Relaxed structures from a DFT study of the reaction O-H* + Hf(NMe2)4 → O-Hf(NMe2)3* + HNMe2 (first ligand exchange) on amorphous HfO2 with 6.7 OH per nm²

They can include metastable forms and reference structures, such as a clean host or a free molecule. Learned potentials proposed many of the starting structures, and made any amorphous part.

A slab (C8H38Hf29N4O63), relaxed in r2SCAN+rVV10 with the first 49 atoms held:
142
Lattice="11.0452 0 0 -0.3012 10.8186 0 0 0 35" pbc="T T F"
H 3.936 6.808 6
O 4.147 7.473 6.655
H 0.503 1.544 7.021
H 2.618 3.776 7.005
O 1.034 0.885 7.479
O 1.971 3.436 7.627
H 6.892 8.544 7.691
O 1.544 9.102 7.869
O 9.528 8.735 8.066
Hf 3.057 7.979 8.209
H 4.377 10.627 8.22
O 2.018 6.307 8.3
O 4.565 9.685 8.311
O 6.901 8.257 8.61
Hf -0.088 9.996 8.559
O 10.165 4.413 8.75
Hf 2.333 1.742 8.914
O 4.261 1.958 8.916
Hf 1.026 4.792 8.981
H 6.879 6.044 8.958
O 9.872 0.572 9.287
O 6.962 5.309 9.578
O 7.571 2.533 9.751
Hf 8.725 8.243 9.782
O 1.72 0.124 9.932
Hf 5.617 9.168 10.042
O 1.548 3.061 10.13
Hf 8.717 4.309 10.109
O 3.958 7.954 10.117
Hf 5.618 2.347 10.356
O 9.403 6.454 10.389
O 10.53 9.066 10.431
O 5.564 0.263 10.567
Hf 8.797 1.012 10.78
O 7.66 9.826 10.836
O 0.983 5.385 10.872
O 5.046 4.194 10.951
O 6.887 7.56 10.973
O 9.74 2.813 11.216
Hf 6.206 5.764 11.69
O 1.466 8.172 11.661
Hf 0.733 10.249 11.7
Hf -0.152 6.857 11.828
Hf 0.517 3.438 11.92
O 7.726 4.499 11.956
O 4.279 2.079 12.061
O 6.846 1.814 12.203
Hf 3.387 7.977 12.179
O 5.192 9.052 12.168
O 9.957 0.167 12.26
O 0.983 1.477 12.339
O 4.185 6.125 12.329
Hf 5.165 0.303 12.632
O 10.284 5.04 12.576
O 2.796 10.187 12.558
Hf 4.029 3.999 12.796
O 9.401 8.116 12.79
Hf 7.377 8.666 12.774
O 2.075 3.882 13.126
O 6.794 6.845 13.495
O 6.699 10.451 13.513
Hf 7.505 3.148 13.581
O 5.804 4.265 13.583
O 0.453 9.923 13.725
O 0.4 6.879 13.9
Hf 10.772 1.064 13.975
O 10.956 3.161 14.191
O 8.849 1.723 14.272
O 3.036 8.135 14.263
O 4.47 0.101 14.547
Hf 10.248 5.179 14.555
Hf 10.168 8.605 14.728
Hf 2.254 10.078 14.743
O 8.306 4.707 14.795
H 5.793 4.869 14.861
O 3.207 5.226 14.886
O 7.925 8.751 14.9
O 1.536 1.247 15.07
O 6.552 1.912 15.071
O 3.881 2.88 15.069
Hf 1.833 3.309 15.092
Hf 7.904 0.146 15.161
Hf 1.973 6.816 15.439
O 9.614 10.528 15.39
Hf 7.462 6.635 15.467
O 9.498 6.86 15.564
O 0.76 5.04 15.811
O 5.853 5.292 15.8
O 0.99 8.646 15.85
Hf 4.886 1.431 16
H 5.916 8.627 16.484
O 3.333 0.028 16.683
Hf 4.09 4.819 16.693
O 6.51 -0.001 16.755
O 6.224 7.767 16.795
O 3.015 6.446 17.128
O 2.37 3.572 17.188
H 2.631 0.235 17.307
H 7.128 3.993 17.328
H 8.877 4.033 17.444
H 1.668 4.158 17.504
O 4.876 2.811 17.618
H 8.505 9.299 17.602
H 6.295 10.3 17.572
N 7.944 5.913 17.721
H 10.073 5.967 17.747
C 7.953 4.454 17.865
H 4.24 9.558 18.148
H 4.254 2.654 18.337
C 9.22 6.375 18.301
H 9.321 7.459 18.262
H 3.739 7.277 18.448
O 5.172 5.377 18.502
H 8.2 10.783 18.52
C 8.341 9.694 18.609
H 5.694 4.577 18.657
Hf 6.436 7.118 18.839
H 7.92 4.156 18.927
C 3.89 9.182 19.105
H 2.803 9.321 19.133
N 4.223 7.759 19.237
H 9.278 9.551 19.172
H 9.31 6.054 19.348
N 7.214 9.044 19.253
H 4.34 9.757 19.914
H 6.527 10.741 20.328
H 3.782 6.134 20.491
C 3.643 7.212 20.473
H 2.572 7.435 20.525
C 6.92 9.727 20.5
N 6.911 6.371 20.722
H 5.531 4.777 20.816
H 8.509 7.707 21.048
H 6.182 9.171 21.086
H 7.815 9.837 21.13
H 4.138 7.648 21.343
C 6.345 5.216 21.392
C 7.989 6.889 21.547
H 7.104 4.435 21.562
H 8.731 6.106 21.768
H 5.944 5.483 22.383
H 7.62 7.257 22.517

A slab (C8H38Hf29N4O63), relaxed in r2SCAN+rVV10 with the first 49 atoms held:
142
Lattice="11.0452 0 0 -0.3012 10.8186 0 0 0 35" pbc="T T F"
H 3.936 6.808 6
O 4.147 7.473 6.655
H 0.503 1.544 7.021
H 2.618 3.776 7.005
O 1.034 0.885 7.479
O 1.971 3.436 7.627
H 6.892 8.544 7.691
O 1.544 9.102 7.869
O 9.528 8.735 8.066
Hf 3.057 7.979 8.209
H 4.377 10.627 8.22
O 2.018 6.307 8.3
O 4.565 9.685 8.311
O 6.901 8.257 8.61
Hf -0.088 9.996 8.559
O 10.165 4.413 8.75
Hf 2.333 1.742 8.914
O 4.261 1.958 8.916
Hf 1.026 4.792 8.981
H 6.879 6.044 8.958
O 9.872 0.572 9.287
O 6.962 5.309 9.578
O 7.571 2.533 9.751
Hf 8.725 8.243 9.782
O 1.72 0.124 9.932
Hf 5.617 9.168 10.042
O 1.548 3.061 10.13
Hf 8.717 4.309 10.109
O 3.958 7.954 10.117
Hf 5.618 2.347 10.356
O 9.403 6.454 10.389
O 10.53 9.066 10.431
O 5.564 0.263 10.567
Hf 8.797 1.012 10.78
O 7.66 9.826 10.836
O 0.983 5.385 10.872
O 5.046 4.194 10.951
O 6.887 7.56 10.973
O 9.74 2.813 11.216
Hf 6.206 5.764 11.69
O 1.466 8.172 11.661
Hf 0.733 10.249 11.7
Hf -0.152 6.857 11.828
Hf 0.517 3.438 11.92
O 7.726 4.499 11.956
O 4.279 2.079 12.061
O 6.846 1.814 12.203
Hf 3.387 7.977 12.179
O 5.192 9.052 12.168
O 9.952 0.166 12.264
O 0.976 1.472 12.337
O 4.185 6.12 12.327
O 2.794 10.174 12.546
Hf 5.169 0.305 12.625
O 10.287 5.034 12.578
Hf 4.022 4.012 12.781
O 9.4 8.113 12.794
Hf 7.379 8.659 12.775
O 2.083 3.828 13.132
O 6.788 6.844 13.503
O 6.704 10.446 13.498
Hf 7.498 3.146 13.595
O 5.785 4.246 13.601
O 0.454 9.918 13.723
O 0.404 6.872 13.891
Hf 10.778 1.063 13.98
O -0.085 3.161 14.214
O 8.854 1.732 14.265
O 3.059 8.124 14.26
O 4.444 0.138 14.516
Hf 10.249 5.18 14.558
Hf 10.181 8.602 14.732
Hf 2.256 10.073 14.738
O 8.294 4.727 14.795
H 5.79 4.907 14.849
O 3.202 5.174 14.87
O 7.918 8.74 14.916
Hf 7.903 0.145 15.142
O 1.554 1.231 15.071
O 6.566 1.898 15.098
Hf 1.838 3.309 15.12
O 3.881 2.87 15.22
Hf 2.002 6.799 15.431
O 9.617 10.522 15.384
Hf 7.465 6.67 15.485
O 9.503 6.86 15.564
O 0.766 5.053 15.818
O 5.842 5.348 15.784
O 0.998 8.624 15.841
Hf 4.901 1.364 16.04
H 5.194 7.708 16.534
Hf 4.118 4.747 16.691
O 3.093 10.711 16.682
O 6.2 10.753 16.701
O 6.105 7.777 16.86
H 6.078 9.824 16.971
O 3.139 6.488 17.057
O 2.371 3.588 17.208
H 7.142 4.095 17.261
H 2.754 0.007 17.389
H 8.887 4.058 17.426
O 5.016 2.8 17.603
H 1.685 4.156 17.581
H 8.365 9.171 17.638
H 10.136 5.883 17.72
N 8.01 5.961 17.748
C 7.969 4.495 17.843
H 5.839 2.811 18.099
H 9.488 7.426 18.246
C 9.328 6.351 18.293
H 3.783 7.534 18.397
O 5.126 5.37 18.503
H 4.639 9.812 18.595
H 7.991 10.623 18.572
C 8.301 9.571 18.655
H 7.901 4.161 18.893
Hf 6.449 7.038 18.913
H 5.443 4.59 18.965
H 9.32 9.563 19.074
H 9.431 6.029 19.338
N 4.246 7.852 19.27
C 4.108 9.309 19.398
H 3.053 9.603 19.365
N 7.382 8.802 19.468
H 3.469 6.12 20.166
C 3.495 7.19 20.352
H 2.467 7.567 20.393
H 4.525 9.63 20.353
H 6.801 10.451 20.659
N 6.749 6.106 20.756
C 7.225 9.44 20.759
H 5.093 4.792 20.878
H 8.516 7.195 21.139
H 3.982 7.379 21.31
H 8.188 9.549 21.282
C 6.024 5.024 21.394
H 6.564 8.857 21.405
H 6.629 4.104 21.451
C 7.91 6.406 21.582
H 8.55 5.518 21.704
H 5.757 5.281 22.431
H 7.615 6.725 22.594

A slab (C8H38Hf29N4O63), relaxed in r2SCAN+rVV10 with the first 49 atoms held:
142
Lattice="11.0452 0 0 -0.3012 10.8186 0 0 0 35" pbc="T T F"
H 3.936 6.808 6
O 4.147 7.473 6.655
H 0.503 1.544 7.021
H 2.618 3.776 7.005
O 1.034 0.885 7.479
O 1.971 3.436 7.627
H 6.892 8.544 7.691
O 1.544 9.102 7.869
O 9.528 8.735 8.066
Hf 3.057 7.979 8.209
H 4.377 10.627 8.22
O 2.018 6.307 8.3
O 4.565 9.685 8.311
O 6.901 8.257 8.61
Hf -0.088 9.996 8.559
O 10.165 4.413 8.75
Hf 2.333 1.742 8.914
O 4.261 1.958 8.916
Hf 1.026 4.792 8.981
H 6.879 6.044 8.958
O 9.872 0.572 9.287
O 6.962 5.309 9.578
O 7.571 2.533 9.751
Hf 8.725 8.243 9.782
O 1.72 0.124 9.932
Hf 5.617 9.168 10.042
O 1.548 3.061 10.13
Hf 8.717 4.309 10.109
O 3.958 7.954 10.117
Hf 5.618 2.347 10.356
O 9.403 6.454 10.389
O 10.53 9.066 10.431
O 5.564 0.263 10.567
Hf 8.797 1.012 10.78
O 7.66 9.826 10.836
O 0.983 5.385 10.872
O 5.046 4.194 10.951
O 6.887 7.56 10.973
O 9.74 2.813 11.216
Hf 6.206 5.764 11.69
O 1.466 8.172 11.661
Hf 0.733 10.249 11.7
Hf -0.152 6.857 11.828
Hf 0.517 3.438 11.92
O 7.726 4.499 11.956
O 4.279 2.079 12.061
O 6.846 1.814 12.203
Hf 3.387 7.977 12.179
O 5.192 9.052 12.168
O 9.969 0.185 12.261
O 1.005 1.497 12.363
O 4.177 6.138 12.354
Hf 5.156 0.308 12.649
O 10.284 5.049 12.607
O 2.783 10.188 12.575
Hf 4.036 3.946 12.799
O 9.414 8.109 12.815
Hf 7.382 8.692 12.752
O 2.058 4.089 13.144
O 6.778 6.885 13.456
O 6.704 10.467 13.486
Hf 7.441 3.169 13.595
O 5.791 4.361 13.603
O 0.437 9.914 13.734
O 0.415 6.855 13.933
Hf 10.759 1.068 13.997
O -0.052 3.156 14.188
O 8.832 1.768 14.311
O 3.009 8.096 14.26
O 4.472 0.072 14.56
O 3.833 2.747 14.603
Hf 10.268 5.15 14.597
Hf 10.153 8.62 14.758
Hf 2.251 10.087 14.751
O 8.298 4.727 14.85
O 7.9 8.745 14.882
O 6.473 1.917 14.996
H 5.605 5.148 14.995
O 1.523 1.219 15.093
Hf 1.891 3.328 15.059
Hf 7.836 0.188 15.155
O 3.217 5.161 15.297
Hf 7.495 6.67 15.367
Hf 1.934 6.815 15.402
O 9.569 10.53 15.389
O 9.529 6.847 15.627
Hf 4.723 1.57 15.931
O 0.782 4.98 15.86
O 5.771 5.6 15.878
O 0.985 8.637 15.869
O 3.352 0.017 16.697
O 6.443 0.129 16.729
O 2.926 3.04 16.96
H 6.34 3.364 17.121
Hf 4.167 4.952 17.098
O 5.402 3.173 17.225
O 2.94 6.74 17.242
H 5.918 10.112 17.154
H 2.639 0.217 17.311
O 7.156 7.349 17.275
H 7.871 7.788 17.741
H 2.469 2.809 17.774
H 3.098 7.383 17.975
H 6.116 6.515 18.112
O 5.375 5.944 18.472
H 4.013 9.919 18.591
H 1.4 5.4 18.836
H 1.674 9.103 18.8
H 1.444 3.657 19.092
N 3.331 4.66 19.254
C 1.88 4.616 19.424
H 3.69 2.558 19.479
H 5.297 9.067 19.473
C 4.246 9.367 19.51
N 3.388 8.192 19.645
C 1.986 8.569 19.71
H 7.442 5.688 19.77
H 1.347 7.686 19.788
C 3.932 3.521 19.958
H 5.024 3.597 19.952
Hf 4.305 6.445 20.247
H 8.164 7.21 20.322
H 4.125 10.054 20.36
H 1.593 4.721 20.478
C 7.494 6.382 20.609
H 1.775 9.216 20.574
H 3.585 3.471 20.997
N 6.181 6.857 20.965
H 7.982 5.866 21.452
H 1.641 6.859 21.842
H 6.856 8.659 21.849
N 3.53 5.961 22.107
C 6.247 7.772 22.088
H 5.248 8.12 22.369
C 2.203 6.286 22.583
H 5.267 4.991 22.775
H 1.612 5.386 22.825
H 6.693 7.301 22.978
C 4.255 5.22 23.116
H 3.758 4.268 23.369
H 2.243 6.892 23.502
H 4.338 5.79 24.055

A slab (C8H38Hf29N4O63), relaxed in r2SCAN+rVV10 with the first 49 atoms held:
142
Lattice="11.0452 0 0 -0.3012 10.8186 0 0 0 35" pbc="T T F"
H 3.936 6.808 6
O 4.146 7.474 6.655
H 0.503 1.544 7.021
H 2.618 3.776 7.006
O 1.034 0.885 7.479
O 1.971 3.436 7.627
H 6.892 8.544 7.691
O 1.544 9.102 7.87
O 9.528 8.735 8.066
Hf 3.057 7.979 8.209
H 4.377 10.627 8.22
O 2.018 6.307 8.3
O 4.565 9.685 8.312
O 6.901 8.256 8.61
Hf -0.088 9.996 8.558
O 10.165 4.413 8.75
Hf 2.333 1.742 8.914
O 4.261 1.958 8.916
Hf 1.026 4.792 8.981
H 6.879 6.044 8.958
O 9.872 0.572 9.287
O 6.962 5.309 9.578
O 7.57 2.533 9.751
Hf 8.725 8.243 9.782
O 1.72 0.124 9.932
Hf 5.617 9.168 10.042
O 1.548 3.061 10.13
Hf 8.717 4.309 10.109
O 3.958 7.954 10.117
Hf 5.618 2.347 10.356
O 9.403 6.454 10.39
O 10.53 9.066 10.431
O 5.564 0.263 10.567
Hf 8.797 1.012 10.78
O 7.66 9.826 10.836
O 0.983 5.385 10.872
O 5.046 4.194 10.951
O 6.887 7.56 10.973
O 9.74 2.813 11.216
Hf 6.206 5.764 11.69
O 1.466 8.172 11.661
Hf 0.732 10.249 11.7
Hf -0.152 6.857 11.828
Hf 0.517 3.438 11.92
O 7.726 4.499 11.956
O 4.279 2.08 12.061
O 6.846 1.814 12.203
Hf 3.387 7.977 12.179
O 5.192 9.052 12.168
O 9.951 0.165 12.263
O 0.978 1.473 12.336
O 4.185 6.123 12.327
Hf 5.17 0.306 12.637
O 10.282 5.039 12.571
O 2.795 10.185 12.559
Hf 4.026 4.006 12.791
O 9.402 8.114 12.791
Hf 7.38 8.666 12.77
O 2.079 3.865 13.127
O 6.792 6.844 13.491
O 6.707 10.449 13.505
Hf 7.496 3.143 13.587
O 5.794 4.259 13.601
O 0.451 9.92 13.723
O 0.401 6.874 13.897
Hf 10.767 1.062 13.974
O 10.95 3.161 14.185
O 8.847 1.727 14.285
O 3.037 8.127 14.265
O 4.478 0.084 14.547
Hf 10.244 5.178 14.549
Hf 10.174 8.604 14.729
Hf 2.256 10.069 14.738
O 8.299 4.711 14.791
H 5.794 4.885 14.873
O 3.21 5.212 14.88
O 7.921 8.747 14.899
O 6.537 1.88 15.045
O 1.528 1.243 15.065
O 3.87 2.874 15.124
Hf 1.822 3.302 15.098
Hf 7.898 0.146 15.159
Hf 1.976 6.802 15.449
O 9.611 10.524 15.389
Hf 7.467 6.645 15.458
O 9.502 6.859 15.564
O 0.753 5.038 15.805
O 5.849 5.325 15.808
O 0.991 8.636 15.848
Hf 4.879 1.415 16.021
H 5.896 8.621 16.481
O 3.319 0.031 16.672
Hf 4.097 4.776 16.678
O 6.524 0.018 16.782
O 6.231 7.775 16.8
O 2.997 6.406 17.141
O 2.357 3.567 17.175
H 2.624 0.28 17.289
H 7.148 4.021 17.268
H 8.895 4.049 17.455
H 1.667 4.157 17.505
O 4.951 2.856 17.55
H 6.302 10.288 17.581
N 7.949 5.921 17.714
H 10.076 5.994 17.748
H 8.515 9.301 17.659
C 7.954 4.461 17.847
H 4.208 9.498 18.038
H 5.616 3.038 18.218
C 9.219 6.385 18.308
H 9.311 7.471 18.285
O 5.178 5.383 18.514
H 3.734 7.261 18.497
H 8.194 10.785 18.567
C 8.323 9.694 18.661
Hf 6.453 7.112 18.825
H 7.874 4.154 18.901
C 3.868 9.195 19.022
H 2.781 9.326 19.044
H 4.564 5.228 19.238
N 4.219 7.789 19.254
N 7.167 9.059 19.269
H 9.241 9.545 19.254
H 9.307 6.051 19.35
H 4.318 9.835 19.779
H 6.443 10.778 20.285
C 3.654 7.344 20.536
C 6.827 9.766 20.49
H 2.566 7.477 20.552
H 5.782 4.585 20.702
H 3.878 6.294 20.726
N 6.932 6.361 20.713
H 8.404 7.817 21.105
H 6.069 9.224 21.06
H 7.699 9.89 21.151
C 6.466 5.141 21.343
H 4.092 7.92 21.352
H 7.303 4.465 21.578
C 7.933 6.958 21.581
H 8.727 6.233 21.822
H 5.954 5.346 22.298
H 7.504 7.287 22.541

A slab (C6H31Hf29N3O63), relaxed in r2SCAN+rVV10 with the first 49 atoms held:
132
Lattice="11.0452 0 0 -0.3012 10.8186 0 0 0 35" pbc="T T F"
H 3.936 6.808 6
O 4.147 7.473 6.655
H 0.503 1.544 7.021
H 2.618 3.776 7.005
O 1.034 0.885 7.479
O 1.971 3.436 7.627
H 6.892 8.544 7.691
O 1.544 9.102 7.869
O 9.528 8.735 8.066
Hf 3.057 7.979 8.209
H 4.377 10.627 8.22
O 2.018 6.307 8.3
O 4.565 9.685 8.311
O 6.901 8.257 8.61
Hf -0.088 9.996 8.559
O 10.165 4.413 8.75
Hf 2.333 1.742 8.914
O 4.261 1.958 8.916
Hf 1.026 4.792 8.981
H 6.879 6.044 8.958
O 9.872 0.572 9.287
O 6.962 5.309 9.578
O 7.571 2.533 9.751
Hf 8.725 8.243 9.782
O 1.72 0.124 9.932
Hf 5.617 9.168 10.042
O 1.548 3.061 10.13
Hf 8.717 4.309 10.109
O 3.958 7.954 10.117
Hf 5.618 2.347 10.356
O 9.403 6.454 10.389
O 10.53 9.066 10.431
O 5.564 0.263 10.567
Hf 8.797 1.012 10.78
O 7.66 9.826 10.836
O 0.983 5.385 10.872
O 5.046 4.194 10.951
O 6.887 7.56 10.973
O 9.74 2.813 11.216
Hf 6.206 5.764 11.69
O 1.466 8.172 11.661
Hf 0.733 10.249 11.7
Hf -0.152 6.857 11.828
Hf 0.517 3.438 11.92
O 7.726 4.499 11.956
O 4.279 2.079 12.061
O 6.846 1.814 12.203
Hf 3.387 7.977 12.179
O 5.192 9.052 12.168
O 9.957 0.166 12.262
O 0.981 1.474 12.334
O 4.174 6.114 12.328
Hf 5.179 0.307 12.629
O 10.282 5.033 12.579
O 2.793 10.169 12.551
Hf 4.022 4.01 12.766
O 9.401 8.106 12.796
Hf 7.377 8.658 12.767
O 2.087 3.843 13.145
O 6.758 6.857 13.494
O 6.711 10.443 13.49
Hf 7.476 3.146 13.613
O 5.764 4.247 13.623
O 0.451 9.905 13.721
O 0.418 6.855 13.887
Hf 10.785 1.063 13.978
O -0.076 3.153 14.215
O 8.86 1.742 14.26
O 3.053 8.101 14.257
O 4.447 0.129 14.515
Hf 10.215 5.155 14.559
Hf 10.174 8.602 14.737
Hf 2.255 10.073 14.735
O 8.265 4.718 14.819
H 5.773 4.939 14.91
O 7.919 8.745 14.912
O 3.187 5.149 14.966
Hf 7.915 0.149 15.133
O 1.569 1.22 15.057
O 6.559 1.869 15.083
Hf 1.842 3.314 15.143
O 3.887 2.835 15.312
Hf 1.954 6.774 15.374
O 9.624 10.52 15.38
Hf 7.432 6.717 15.498
O 9.484 6.843 15.526
O 0.736 5.053 15.814
O 5.838 5.353 15.848
O 0.992 8.597 15.842
Hf 4.934 1.297 16.08
H 5.09 8.003 16.394
O 3.12 10.636 16.658
O 6.261 10.71 16.713
Hf 4.161 4.578 16.769
O 5.968 7.922 16.795
H 6.118 9.755 16.896
O 3.076 6.479 17.115
O 2.305 3.59 17.239
H 2.574 10.606 17.448
O 5.001 2.703 17.61
H 1.636 4.183 17.601
H 7.869 4.372 17.696
H 9.496 5.087 17.662
N 7.894 6.48 17.732
H 9.775 7.484 17.773
H 3.338 7.112 17.868
H 8.365 8.536 17.966
C 8.484 5.187 18.085
C 8.775 7.55 18.22
H 5.411 2.915 18.451
O 5.04 5.136 18.513
H 4.632 9.881 18.539
Hf 5.895 6.799 18.714
H 8.576 5.073 19.175
N 4.13 7.936 19.166
H 8.889 7.5 19.31
C 4.065 9.373 19.32
H 3.025 9.739 19.278
H 3.397 6.226 20.17
H 2.328 7.638 20.241
C 3.38 7.314 20.258
H 4.46 9.697 20.296
H 6.904 8.937 20.499
N 6.659 6.849 20.605
H 6.494 4.81 21.051
H 3.791 7.58 21.244
C 7.038 8.107 21.205
C 6.819 5.741 21.519
H 8.094 8.12 21.52
H 7.869 5.615 21.83
H 6.432 8.338 22.094
H 6.227 5.881 22.436

A slab (C6H31Hf29N3O63), relaxed in r2SCAN+rVV10 with the first 49 atoms held:
132
Lattice="11.0452 0 0 -0.3012 10.8186 0 0 0 35" pbc="T T F"
H 3.936 6.808 6
O 4.147 7.473 6.655
H 0.503 1.544 7.021
H 2.618 3.776 7.005
O 1.034 0.885 7.479
O 1.971 3.436 7.627
H 6.892 8.544 7.691
O 1.544 9.102 7.869
O 9.528 8.735 8.066
Hf 3.057 7.979 8.209
H 4.377 10.627 8.22
O 2.018 6.307 8.3
O 4.565 9.685 8.311
O 6.901 8.257 8.61
Hf -0.088 9.996 8.559
O 10.165 4.413 8.75
Hf 2.333 1.742 8.914
O 4.261 1.958 8.916
Hf 1.026 4.792 8.981
H 6.879 6.044 8.958
O 9.872 0.572 9.287
O 6.962 5.309 9.578
O 7.571 2.533 9.751
Hf 8.725 8.243 9.782
O 1.72 0.124 9.932
Hf 5.617 9.168 10.042
O 1.548 3.061 10.13
Hf 8.717 4.309 10.109
O 3.958 7.954 10.117
Hf 5.618 2.347 10.356
O 9.403 6.454 10.389
O 10.53 9.066 10.431
O 5.564 0.263 10.567
Hf 8.797 1.012 10.78
O 7.66 9.826 10.836
O 0.983 5.385 10.872
O 5.046 4.194 10.951
O 6.887 7.56 10.973
O 9.74 2.813 11.216
Hf 6.206 5.764 11.69
O 1.466 8.172 11.661
Hf 0.733 10.249 11.7
Hf -0.152 6.857 11.828
Hf 0.517 3.438 11.92
O 7.726 4.499 11.956
O 4.279 2.079 12.061
O 6.846 1.814 12.203
Hf 3.387 7.977 12.179
O 5.192 9.052 12.168
O 9.958 0.166 12.261
O 0.981 1.474 12.333
O 4.174 6.114 12.327
Hf 5.179 0.307 12.629
O 10.283 5.033 12.58
O 2.793 10.169 12.551
Hf 4.022 4.01 12.765
O 9.402 8.106 12.796
Hf 7.377 8.658 12.767
O 2.088 3.843 13.145
O 6.758 6.857 13.494
O 6.71 10.443 13.49
Hf 7.476 3.146 13.613
O 5.763 4.246 13.623
O 0.451 9.905 13.721
O 0.418 6.856 13.887
Hf 10.786 1.063 13.978
O -0.076 3.153 14.216
O 8.86 1.742 14.259
O 3.053 8.101 14.257
O 4.446 0.132 14.515
Hf 10.215 5.154 14.56
Hf 10.174 8.602 14.737
Hf 2.255 10.074 14.735
O 8.265 4.717 14.819
H 5.773 4.938 14.911
O 7.92 8.746 14.912
O 3.187 5.149 14.968
Hf 7.916 0.149 15.133
O 1.569 1.219 15.057
O 6.559 1.868 15.084
Hf 1.842 3.314 15.144
O 3.887 2.835 15.315
Hf 1.954 6.775 15.374
O 9.625 10.52 15.38
Hf 7.432 6.718 15.499
O 9.483 6.844 15.526
O 0.736 5.053 15.814
O 5.839 5.351 15.848
O 0.991 8.598 15.841
Hf 4.934 1.296 16.081
H 5.093 8.004 16.394
O 3.123 10.632 16.658
O 6.262 10.709 16.712
Hf 4.161 4.577 16.77
O 5.971 7.919 16.793
H 6.12 9.754 16.896
O 3.077 6.482 17.115
O 2.305 3.591 17.24
H 2.583 10.593 17.451
O 5.002 2.702 17.612
H 1.636 4.183 17.604
H 7.873 4.375 17.71
H 9.499 5.091 17.662
N 7.896 6.483 17.734
H 9.774 7.493 17.775
H 3.339 7.114 17.865
H 8.36 8.541 17.962
C 8.49 5.192 18.092
C 8.773 7.557 18.22
H 5.412 2.914 18.453
O 5.037 5.136 18.514
H 4.654 9.89 18.541
Hf 5.899 6.796 18.717
H 8.589 5.085 19.181
N 4.147 7.948 19.17
H 8.886 7.512 19.31
C 4.088 9.386 19.323
H 3.05 9.757 19.287
H 3.414 6.241 20.18
H 2.343 7.651 20.244
C 3.396 7.33 20.264
H 4.489 9.71 20.298
H 6.909 8.918 20.535
N 6.661 6.829 20.609
H 6.497 4.783 21.027
H 3.806 7.599 21.249
C 7.04 8.078 21.229
C 6.822 5.708 21.507
H 8.095 8.085 21.548
H 7.871 5.578 21.818
H 6.431 8.297 22.119
H 6.228 5.835 22.426

A slab (C6H31Hf29N3O63), relaxed in r2SCAN+rVV10 with the first 49 atoms held:
132
Lattice="11.0452 0 0 -0.3012 10.8186 0 0 0 35" pbc="T T F"
H 3.936 6.808 6
O 4.147 7.473 6.655
H 0.503 1.544 7.021
H 2.618 3.776 7.005
O 1.034 0.885 7.479
O 1.971 3.436 7.627
H 6.892 8.544 7.691
O 1.544 9.102 7.869
O 9.528 8.735 8.066
Hf 3.057 7.979 8.209
H 4.377 10.627 8.22
O 2.018 6.307 8.3
O 4.565 9.685 8.311
O 6.901 8.257 8.61
Hf -0.088 9.996 8.559
O 10.165 4.413 8.75
Hf 2.333 1.742 8.914
O 4.261 1.958 8.916
Hf 1.026 4.792 8.981
H 6.879 6.044 8.958
O 9.872 0.572 9.287
O 6.962 5.309 9.578
O 7.571 2.533 9.751
Hf 8.725 8.243 9.782
O 1.72 0.124 9.932
Hf 5.617 9.168 10.042
O 1.548 3.061 10.13
Hf 8.717 4.309 10.109
O 3.958 7.954 10.117
Hf 5.618 2.347 10.356
O 9.403 6.454 10.389
O 10.53 9.066 10.431
O 5.564 0.263 10.567
Hf 8.797 1.012 10.78
O 7.66 9.826 10.836
O 0.983 5.385 10.872
O 5.046 4.194 10.951
O 6.887 7.56 10.973
O 9.74 2.813 11.216
Hf 6.206 5.764 11.69
O 1.466 8.172 11.661
Hf 0.733 10.249 11.7
Hf -0.152 6.857 11.828
Hf 0.517 3.438 11.92
O 7.726 4.499 11.956
O 4.279 2.079 12.061
O 6.846 1.814 12.203
Hf 3.387 7.977 12.179
O 5.192 9.052 12.168
O 9.964 0.17 12.258
O 0.987 1.479 12.334
O 4.174 6.116 12.33
Hf 5.174 0.304 12.635
O 10.278 5.035 12.573
O 2.795 10.179 12.555
Hf 4.025 4.003 12.764
O 9.4 8.114 12.791
Hf 7.372 8.653 12.774
O 2.086 3.881 13.153
O 6.768 6.849 13.502
O 6.706 10.441 13.493
Hf 7.475 3.141 13.609
O 5.765 4.247 13.614
O 0.45 9.911 13.722
O 0.418 6.858 13.877
Hf 10.78 1.066 13.975
O -0.078 3.152 14.199
O 8.854 1.735 14.263
O 3.038 8.114 14.254
O 4.451 0.121 14.533
Hf 10.205 5.143 14.551
Hf 10.157 8.614 14.728
Hf 2.248 10.09 14.743
O 8.268 4.696 14.823
H 5.784 4.897 14.92
O 7.916 8.747 14.915
O 3.189 5.198 15.007
Hf 7.906 0.145 15.141
O 1.558 1.228 15.057
O 6.548 1.869 15.07
Hf 1.842 3.323 15.142
O 3.882 2.85 15.276
Hf 1.912 6.793 15.342
O 9.619 10.525 15.382
Hf 7.436 6.696 15.518
O 9.488 6.845 15.496
O 0.725 5.045 15.802
O 0.977 8.611 15.843
O 5.852 5.315 15.852
Hf 4.92 1.332 16.076
H 5.201 7.879 16.48
O 3.078 10.711 16.679
O 6.261 10.761 16.736
Hf 4.156 4.636 16.792
O 6.084 7.789 16.864
O 2.966 6.491 17.139
H 6.137 9.848 17.056
O 2.316 3.575 17.232
H 2.483 10.774 17.431
H 9.632 4.969 17.468
O 5.019 2.777 17.596
H 1.636 4.139 17.616
H 8.021 4.246 17.65
N 8.04 6.35 17.731
H 9.918 7.367 17.727
C 8.669 5.056 17.995
H 2.989 6.888 18.014
H 8.508 8.407 17.978
H 4.303 9.072 17.99
C 8.932 7.42 18.204
H 5.448 2.909 18.444
O 4.89 5.335 18.511
Hf 6.159 6.704 18.891
C 4.39 9.302 19.05
H 8.866 4.918 19.066
H 4.744 10.346 19.128
H 9.096 7.361 19.287
H 3.366 9.294 19.466
N 5.247 8.373 19.743
H 5.91 4.124 20.501
N 6.961 5.936 20.619
H 7.602 3.95 21.028
C 6.704 4.587 21.088
H 8.084 7.626 21.194
C 5.214 8.675 21.164
H 8.919 6.078 21.434
H 5.605 9.685 21.37
C 7.937 6.579 21.472
H 4.183 8.651 21.552
H 5.797 7.957 21.735
H 6.384 4.587 22.141
H 7.617 6.566 22.525
